Relaxed crystal structures

InNb3O6 (P-62m), relaxed in r2SCAN:
{"group": "P-62m", "cell": {"a": 5.128, "c": 6.917}, "sites": [["In", "1b", 0, 0, 0.5], ["Nb", "3f", 0.3532, 0, 0], ["O", "6i", 0.6816, 0, 0.1738]]}

InMo3O6 (P-62m), relaxed in r2SCAN:
{"group": "P-62m", "cell": {"a": 4.928, "c": 7.078}, "sites": [["In", "1b", 0, 0, 0.5], ["Mo", "3f", 0.3336, 0, 0], ["O", "6i", 0.6678, 0, 0.172]]}

InMo3O6 (P6322), relaxed in r2SCAN:
{"group": "P6_322", "cell": {"a": 4.928, "c": 14.173}, "sites": [["In", "2c", "1/3", "2/3", 0.25], ["Mo", "6g", 0.3333, 0, 0], ["O", "12i", 0.6655, -0.0012, 0.0859]]}

InNb2MoO6 (Amm2), relaxed in r2SCAN:
{"group": "Amm2", "cell": {"a": 6.936, "b": 8.716, "c": 5.029}, "sites": [["In", "2b", 0.5, 0, 0], ["Mo", "2a", 0, 0, 0.3146], ["Nb", "4d", 0, 0.1672, 0.8118], ["O", "4c", 0.1755, 0, 0.6454], ["O", "8f", 0.1755, 0.3361, 0.647]]}

InMo2O4 (P-6m2), relaxed in r2SCAN:
{"group": "P-6m2", "cell": {"a": 5.64, "c": 7.921}, "sites": [["In", "1b", 0, 0, 0.5], ["In", "1f", "2/3", "1/3", 0.5], ["Mo", "1e", "2/3", "1/3", 0], ["Mo", "3j", 0.1672, 0.8328, 0], ["O", "2h", "1/3", "2/3", 0.1532], ["O", "6n", 0.8333, 0.1667, 0.1541]]}

InMo3O6 (Cm), relaxed in r2SCAN:
{"group": "Cm", "cell": {"a": 5.058, "b": 8.782, "c": 6.983, "beta": 101.61}, "sites": [["In", "2a", 0.547, 0, 0.5], ["Mo", "2a", 0.7337, 0, 0.0235], ["Mo", "4b", 0.1668, 0.1428, 0.0179], ["O", "2a", 0.0851, 0, 0.2311], ["O", "4b", 0.0545, 0.3291, 0.1686], ["O", "2a", 0.3168, 0, 0.8457], ["O", "4b", 0.8019, 0.1754, 0.8514]]}

InTiMo2O6 (Amm2), relaxed in r2SCAN:
{"group": "Amm2", "cell": {"a": 6.848, "b": 8.495, "c": 4.904}, "sites": [["In", "2b", 0.5, 0, 0], ["Ti", "2a", 0, 0, 0.322], ["Mo", "4d", 0, 0.1669, 0.8205], ["O", "4c", 0.176, 0, 0.6558], ["O", "8f", 0.1756, 0.3339, 0.6524]]}

InTiMo2O6 (Amm2), relaxed in r2SCAN0:
{"group": "Amm2", "cell": {"a": 6.977, "b": 8.455, "c": 4.864}, "sites": [["In", "2b", 0.5, 0, 0], ["Ti", "2a", 0, 0, 0.3381], ["Mo", "4d", 0, 0.1716, 0.8238], ["O", "4c", 0.1709, 0, 0.6653], ["O", "8f", 0.1705, 0.3364, 0.6559]]}

In2Nb3Mo3O12 (Pmm2), relaxed in r2SCAN:
{"group": "Pmm2", "cell": {"a": 6.935, "b": 8.625, "c": 4.984}, "sites": [["In", "1c", 0.5, 0, 0.01], ["In", "1d", 0.5, 0.5, 0.495], ["Mo", "1a", 0, 0, 0.3334], ["Mo", "2g", 0, 0.3331, 0.333], ["Nb", "1b", 0, 0.5, 0.8341], ["Nb", "2g", 0, 0.1669, 0.8327], ["O", "2e", 0.1774, 0, 0.6643], ["O", "4i", 0.1776, 0.3344, 0.662], ["O", "2f", 0.1767, 0.5, 0.1715], ["O", "4i", 0.1766, 0.1661, 0.1687]]}

In4Nb7Mo5O24 (Amm2), relaxed in r2SCAN:
{"group": "Amm2", "cell": {"a": 6.938, "b": 17.333, "c": 10.011}, "sites": [["In", "2b", 0.5, 0, 0.0047], ["In", "2b", 0.5, 0, 0.5], ["In", "4e", 0.5, 0.2505, 0.2532], ["Mo", "2a", 0, 0, 0.1644], ["Mo", "4d", 0, 0.0833, 0.9176], ["Mo", "4d", 0, 0.2515, 0.4164], ["Nb", "2a", 0, 0, 0.6717], ["Nb", "4d", 0, 0.0859, 0.4117], ["Nb", "4d", 0, 0.1668, 0.1633], ["Nb", "4d", 0, 0.1662, 0.6663], ["O", "4c", 0.1752, 0, 0.3309], ["O", "4c", 0.1762, 0, 0.8378], ["O", "8f", 0.1771, 0.0819, 0.0808], ["O", "8f", 0.1758, 0.0816, 0.5814], ["O", "8f", 0.1766, 0.1689, 0.331], ["O", "8f", 0.1762, 0.1659, 0.8343], ["O", "8f", 0.1773, 0.2501, 0.0818]]}

In4Nb7Mo5O24 (Pm), relaxed in r2SCAN:
{"group": "Pm", "cell": {"a": 10.01, "b": 6.934, "c": 10.013, "beta": 119.98}, "sites": [["In", "1b", 0.008, 0.5, 0], ["In", "1b", 0.507, 0.5, -0.0016], ["In", "1b", 0.0088, 0.5, 0.5018], ["In", "1b", 0.5118, 0.5, 0.4997], ["Mo", "1a", 0.1671, 0, -0.0007], ["Mo", "1a", 0.6704, 0, 0.0003], ["Mo", "1a", 0.1681, 0, 0.4968], ["Mo", "1a", 0.6688, 0, 0.499], ["Mo", "1a", 0.0013, 0, 0.1656], ["Nb", "1a", 0.5002, 0, 0.1662], ["Nb", "1a", 0.0009, 0, 0.6646], ["Nb", "1a", 0.5024, 0, 0.667], ["Nb", "1a", 0.3325, 0, 0.3318], ["Nb", "1a", 0.8346, 0, 0.33], ["Nb", "1a", 0.3341, 0, 0.8318], ["Nb", "1a", 0.8359, 0, 0.8336], ["O", "2c", 0.333, 0.1761, -0.0012], ["O", "2c", 0.8369, 0.1761, 0.0016], ["O", "2c", 0.3338, 0.1764, 0.4988], ["O", "2c", 0.8344, 0.1765, 0.4978], ["O", "2c", 0.0031, 0.1759, 0.3315], ["O", "2c", 0.5019, 0.1764, 0.3347], ["O", "2c", 0.0033, 0.1768, 0.8352], ["O", "2c", 0.5041, 0.1761, 0.8359], ["O", "2c", 0.1644, 0.176, 0.163], ["O", "2c", 0.6673, 0.1764, 0.1627], ["O", "2c", 0.167, 0.1762, 0.6618], ["O", "2c", 0.6683, 0.1765, 0.6642]]}

In4Nb7Mo5O24 (P21/m), relaxed in r2SCAN:
{"group": "P2_1/m", "cell": {"a": 10.009, "b": 13.875, "c": 10.013, "beta": 119.98}, "sites": [["In", "2a", 0, 0, 0], ["In", "2b", 0.5, 0, 0], ["In", "2c", 0, 0, 0.5], ["In", "2d", 0.5, 0, 0.5], ["Mo", "2e", 0.1606, 0.25, -0.0002], ["Mo", "2e", 0.6639, 0.25, 0.0009], ["Mo", "2e", 0.1615, 0.25, 0.4973], ["Mo", "2e", 0.6622, 0.25, 0.4995], ["Mo", "2e", -0.0051, 0.25, 0.1661], ["Nb", "2e", 0.4938, 0.25, 0.1668], ["Nb", "2e", -0.0055, 0.25, 0.6651], ["Nb", "2e", 0.4961, 0.25, 0.6676], ["Nb", "2e", 0.326, 0.25, 0.3323], ["Nb", "2e", 0.8281, 0.25, 0.3306], ["Nb", "2e", 0.3276, 0.25, 0.8323], ["Nb", "2e", 0.8294, 0.25, 0.8341], ["O", "4f", 0.3266, 0.162, -0.0006], ["O", "4f", 0.8305, 0.162, 0.0022], ["O", "4f", 0.3274, 0.1618, 0.4994], ["O", "4f", 0.8279, 0.1618, 0.4983], ["O", "4f", -0.0035, 0.1621, 0.332], ["O", "4f", 0.4953, 0.1619, 0.3352], ["O", "4f", -0.0031, 0.1617, 0.8357], ["O", "4f", 0.4976, 0.162, 0.8365], ["O", "4f", 0.1579, 0.162, 0.1635], ["O", "4f", 0.6608, 0.1618, 0.1633], ["O", "4f", 0.1606, 0.162, 0.6624], ["O", "4f", 0.6618, 0.1618, 0.6648]]}

In4Nb7Mo5O24 (Cm), relaxed in r2SCAN:
{"group": "Cm", "cell": {"a": 10.315, "b": 18.17, "c": 6.995, "beta": 99.83}, "sites": [["In", "2a", 0.2735, 0, 0.5], ["In", "2a", 0.7668, 0, 0.5018], ["In", "4b", 0.5439, 0.2629, 0.4803], ["Nb", "2a", 0.8847, 0, 0.0429], ["Mo", "2a", 0.3839, 0, 0.0272], ["Mo", "4b", 0.1363, 0.2495, 0.0308], ["Mo", "4b", 0.1023, 0.0697, 0.0328], ["Nb", "4b", 0.592, 0.0796, 0.0303], ["Nb", "4b", 0.3475, 0.328, 0.0295], ["Nb", "4b", 0.3414, 0.1705, 0.0314], ["O", "2a", 0.0563, 0, 0.2448], ["O", "2a", 0.5694, 0, 0.2289], ["O", "4b", 0.3246, 0.2505, 0.2301], ["O", "4b", 0.0501, 0.1625, 0.1782], ["O", "4b", 0.5484, 0.1648, 0.184], ["O", "4b", 0.2977, 0.415, 0.1848], ["O", "4b", 0.2956, 0.0823, 0.186], ["O", "2a", 0.1787, 0, 0.8634], ["O", "2a", 0.6819, 0, 0.8963], ["O", "4b", 0.4338, 0.2495, 0.8945], ["O", "4b", 0.4182, 0.0893, 0.8587], ["O", "4b", 0.9222, 0.0838, 0.871], ["O", "4b", 0.6676, 0.3409, 0.8668], ["O", "4b", 0.6719, 0.1601, 0.8629]]}
